Relaxed structures from a DFT study of these cases:
- (cyclopentadienyl)tris(dimethylamido)hafnium adsorbed on a full inhibitor layer of bis(dimethylamino)dimethylsilane (bound by SiMe2(NMe2)2 → SiC4H12N* + C2H6N*; 1.3 per nm²), less one molecule per cell, on bare W(110)
- the reaction [C4H12NSi]* + HfCp(NMe2)3 → NMe2* + [C4H12NSi]Hf(C5H5)(NMe2)2* (HfCp(NMe2)3 = (cyclopentadienyl)tris(dimethylamido)hafnium) at a full inhibitor layer of bis(dimethylamino)dimethylsilane (bound by SiMe2(NMe2)2 → SiC4H12N* + C2H6N*; 1.3 per nm²) on bare W(110)
- the reaction HfCp(NMe2)3 → C11H22HfN3* + H* (by C-H scission; HfCp(NMe2)3 = (cyclopentadienyl)tris(dimethylamido)hafnium) at a full inhibitor layer of bis(dimethylamino)dimethylsilane (bound by SiMe2(NMe2)2 → SiC4H12N* + C2H6N*; 1.3 per nm²), less one molecule per cell, on bare W(110)
- the reaction HfCp(NMe2)3 → C11H22HfN3* + H* (by C-H scission; HfCp(NMe2)3 = (cyclopentadienyl)tris(dimethylamido)hafnium) at a full inhibitor layer of bis(dimethylamino)dimethylsilane (bound by SiMe2(NMe2)2 → SiC4H12N* + C2H6N*; 1.3 per nm²) on bare W(110)
- the reaction HfCp(NMe2)3 → Hf(C5H5)(NMe2)2* + NMe2* (HfCp(NMe2)3 = (cyclopentadienyl)tris(dimethylamido)hafnium) at a full inhibitor layer of bis(dimethylamino)dimethylsilane (bound by SiMe2(NMe2)2 → SiC4H12N* + C2H6N*; 1.3 per nm²) on bare W(110)
- (cyclopentadienyl)tris(dimethylamido)hafnium adsorbed on a full inhibitor layer of bis(dimethylamino)dimethylsilane (bound by SiMe2(NMe2)2 → SiC4H12N* + C2H6N*; 1.3 per nm²) on bare W(110)

They can include metastable forms and reference structures, such as a clean host or a free molecule. Learned potentials proposed many of the starting structures, and made any amorphous part.

A slab (C6H18N2SiW84), relaxed in r2SCAN+rVV10 with the first 42 atoms held:
111
Lattice="12.9382 0 0 -5.9863 11.47 0 0 0 25" pbc="T T F"
W 3.862 0.273 6
W 11.586 0.819 6
W 6.373 1.365 6
W 1.159 1.912 6
W 8.883 2.458 6
W 3.669 3.004 6
W -1.545 3.55 6
W 6.179 4.096 6
W 0.965 4.643 6
W 8.69 5.189 6
W 3.476 5.735 6
W -1.738 6.281 6
W 5.986 6.827 6
W 0.772 7.374 6
W 8.497 7.92 6
W 3.283 8.466 6
W -1.931 9.012 6
W 5.793 9.558 6
W 0.579 10.104 6
W -4.635 10.651 6
W 3.09 11.197 6
W 0 0 8.235
W 7.724 0.546 8.235
W 2.51 1.092 8.235
W 10.235 1.639 8.235
W 5.021 2.185 8.235
W -0.193 2.731 8.235
W 7.531 3.277 8.235
W 2.317 3.823 8.235
W 10.042 4.37 8.235
W 4.828 4.916 8.235
W -0.386 5.462 8.235
W 7.338 6.008 8.235
W 2.124 6.554 8.235
W -3.09 7.101 8.235
W 4.635 7.647 8.235
W -0.579 8.193 8.235
W 7.145 8.739 8.235
W 1.931 9.285 8.235
W -3.283 9.832 8.235
W 4.441 10.378 8.235
W -0.772 10.924 8.235
W 3.859 0.27 10.471
W 11.576 0.803 10.48
W 6.381 1.372 10.482
W 1.157 1.913 10.468
W 8.88 2.442 10.476
W 3.669 2.998 10.465
W -1.541 3.552 10.464
W 6.187 4.104 10.479
W 0.967 4.642 10.475
W 8.686 5.183 10.481
W 3.474 5.733 10.466
W -1.736 6.284 10.463
W 5.989 6.834 10.469
W 0.777 7.376 10.466
W 8.488 7.911 10.48
W 3.296 8.477 10.473
W -1.931 9.013 10.467
W 5.792 9.557 10.468
W 0.576 10.118 10.471
W -4.638 10.649 10.473
W 3.082 11.192 10.486
W 2.51 1.099 12.637
W 10.251 1.653 12.599
W 4.991 2.187 12.62
W -0.175 2.721 12.632
W 2.3 3.815 12.641
W 10.084 4.376 12.602
W 4.785 4.912 12.595
W -0.37 5.468 12.633
W 2.115 6.57 12.631
W -3.075 7.096 12.632
W 4.639 7.645 12.606
W -0.582 8.195 12.629
W 7.153 8.713 12.633
W 1.919 9.282 12.646
W -3.291 9.82 12.635
W -0.788 10.922 12.617
W -5.969 11.466 12.613
W 7.716 0.587 12.741
W 7.487 3.308 12.698
W 7.381 6.002 12.726
W 4.46 10.385 12.785
N 7.43 4.639 14.465
H 7.565 1.462 14.726
H 5.305 4.598 14.819
H 9.553 4.67 14.828
Si 2.517 10.41 14.861
N 4.356 10.497 15.054
H 10.518 1.137 15.239
H 4.495 8.398 15.345
C 7.787 0.616 15.431
C 6.263 4.604 15.363
C 8.593 4.672 15.369
H 11.995 0.232 15.573
H 6.006 9.293 15.582
C 10.907 0.224 15.698
C 4.925 9.32 15.744
H 6.834 0.405 15.92
H 6.262 3.691 15.974
H 8.585 3.798 16.033
H 6.262 5.479 16.024
H 8.595 5.586 15.976
H 8.476 1.07 16.148
H 2.219 8.231 16.099
H 0.805 9.274 16.203
C 1.896 9.263 16.231
H 10.67 0.233 16.771
H 4.717 9.369 16.82
H 2.223 9.622 17.214

A slab (C17H41HfN5SiW84), relaxed in r2SCAN+rVV10 with the first 42 atoms held:
149
Lattice="12.9382 0 0 -5.9863 11.47 0 0 0 27.5" pbc="T T F"
W 3.862 0.273 6
W 11.586 0.819 6
W 6.373 1.365 6
W 1.159 1.912 6
W 8.883 2.458 6
W 3.669 3.004 6
W -1.545 3.55 6
W 6.179 4.096 6
W 0.965 4.643 6
W 8.69 5.189 6
W 3.476 5.735 6
W -1.738 6.281 6
W 5.986 6.827 6
W 0.772 7.374 6
W 8.497 7.92 6
W 3.283 8.466 6
W -1.931 9.012 6
W 5.793 9.558 6
W 0.579 10.104 6
W -4.635 10.651 6
W 3.09 11.197 6
W 0 0 8.235
W 7.724 0.546 8.235
W 2.51 1.092 8.235
W 10.235 1.639 8.235
W 5.021 2.185 8.235
W -0.193 2.731 8.235
W 7.531 3.277 8.235
W 2.317 3.823 8.235
W 10.042 4.37 8.235
W 4.828 4.916 8.235
W -0.386 5.462 8.235
W 7.338 6.008 8.235
W 2.124 6.554 8.235
W -3.09 7.101 8.235
W 4.635 7.647 8.235
W -0.579 8.193 8.235
W 7.145 8.739 8.235
W 1.931 9.285 8.235
W -3.283 9.832 8.235
W 4.441 10.378 8.235
W -0.772 10.924 8.235
W 0.785 7.379 10.445
W 3.841 0.254 10.508
W 11.567 0.798 10.468
W 6.374 1.368 10.487
W 1.155 1.906 10.469
W 8.875 2.439 10.477
W 3.662 2.986 10.472
W -1.545 3.543 10.454
W 6.191 4.099 10.477
W 0.964 4.646 10.466
W 8.691 5.184 10.481
W 3.48 5.734 10.458
W -1.727 6.297 10.469
W 5.991 6.827 10.46
W 8.493 7.929 10.484
W 3.3 8.476 10.465
W -1.95 9.017 10.476
W 5.797 9.551 10.469
W 0.558 10.102 10.486
W -4.629 10.67 10.488
W 3.072 11.189 10.476
W 10.238 1.631 12.587
W 5.012 2.196 12.607
W -0.207 2.729 12.6
W 2.315 3.861 12.595
W 10.071 4.339 12.593
W 4.802 4.91 12.594
W -0.351 5.448 12.581
W 2.126 6.57 12.615
W 4.638 7.615 12.598
W 7.139 8.684 12.595
W 1.945 9.27 12.633
W 6.919 11.446 12.6
W 7.726 0.565 12.745
W 7.49 3.295 12.718
W 7.378 5.978 12.711
W -3.084 7.07 12.668
W -0.551 8.18 12.747
W -0.752 10.939 12.65
W 2.47 1.187 12.813
W 4.471 10.378 12.76
W -3.297 9.842 12.852
H -4.468 11.301 13.782
N 7.486 4.641 14.481
C -1.267 9.58 14.602
H 7.694 1.482 14.704
C -1.936 7.361 14.719
H 9.62 4.573 14.783
C -3.144 8.217 14.804
H 5.388 4.704 14.882
C -0.745 8.221 14.853
C -2.738 9.599 14.906
H -0.631 10.437 14.912
Si 2.537 10.378 14.853
N 2.292 1.95 15.015
N 4.377 10.36 15.025
H 0.196 1.704 15.09
H 0.744 3.398 15.157
H 3.188 3.887 15.191
H -1.909 6.376 15.168
H -4.063 7.855 15.248
H 4.309 8.249 15.201
H 10.709 0.96 15.307
C 8.672 4.64 15.345
C 7.9 0.632 15.41
H 4.295 2.537 15.367
C 6.349 4.651 15.411
H 5.917 8.97 15.387
C 0.964 2.37 15.488
H 0.055 7.981 15.534
C 3.274 2.868 15.605
C 4.858 9.101 15.619
H 6.109 11.382 15.638
C 11.008 0 15.736
Hf 3.129 0.099 15.778
H 6.957 0.478 15.94
H 8.734 5.558 15.946
H 6.336 3.738 16.023
H 8.65 3.777 16.024
H 8.64 1.061 16.092
H 6.405 5.524 16.076
H 2.199 8.325 16.307
H 7.807 9.424 16.279
C 1.985 9.392 16.379
H 0.914 9.523 16.52
H 0.903 2.347 16.584
H 3.147 2.936 16.697
H 4.718 9.103 16.708
H 4.765 11.449 16.806
N 4.653 0.329 17.147
N -4.301 11.136 17.147
C -5.086 9.928 17.244
H 5.321 2.322 17.252
H 2.484 9.795 17.268
H -1.69 9.724 17.424
H 6.822 10.142 17.562
C 5.317 1.406 17.841
C -1.224 10.575 17.934
H -4.659 9.226 17.979
H 6.365 1.155 18.063
H -0.174 10.31 18.118
C 1.609 0.43 18.376
H 2.287 1.288 18.356
H 0.591 0.815 18.548
H 4.836 1.628 18.809
H -1.71 10.682 18.916
H -4.112 11.29 19.253
